Relaxed structures: Fm-3m Rh(111) on P-6m2 MoP(10-10)

5 cells of Rh(111) on 3 of MoP(10-10), with [1-21] along [1-213]; the film is strained by +1.5% and −2.6% in the plane and +0.5% along its normal. The learned potential PET-MAD placed the film on the substrate, for up to three pairs of terminations. DFT then relaxed up to 6 Å on each side of the interface, with the rest of the substrate held and the rest of the film rigid, and the same atoms of each slab alone.

The strained slab of Fm-3m Rh(111) alone (Rh30), relaxed in r2SCAN+rVV10:
30
Lattice="3.18 3.2292 0 -6.3599 3.2292 0 0 0 24" pbc="T T F"
Rh 0.73 0.915 6.579
Rh -3.723 2.207 6.579
Rh -1.177 2.851 6.578
Rh 1.366 3.498 6.579
Rh -3.086 4.79 6.58
Rh -0.745 1.37 8.728
Rh 1.797 2.017 8.728
Rh -5.198 2.663 8.728
Rh -2.653 3.308 8.726
Rh -0.11 3.954 8.727
Rh -2.221 1.825 10.898
Rh 0.324 2.47 10.898
Rh 2.868 3.116 10.898
Rh -4.128 3.762 10.898
Rh -1.584 4.408 10.897
Rh 0.757 0.986 13.104
Rh -3.695 2.277 13.104
Rh -1.151 2.923 13.104
Rh 1.393 3.569 13.104
Rh -3.059 4.861 13.104
Rh -0.722 1.426 15.273
Rh 1.822 2.072 15.273
Rh -5.174 2.718 15.273
Rh -2.63 3.364 15.273
Rh -0.086 4.009 15.273
Rh -2.198 1.874 17.422
Rh 0.346 2.519 17.422
Rh 2.89 3.165 17.422
Rh -4.106 3.811 17.422
Rh -1.562 4.457 17.422
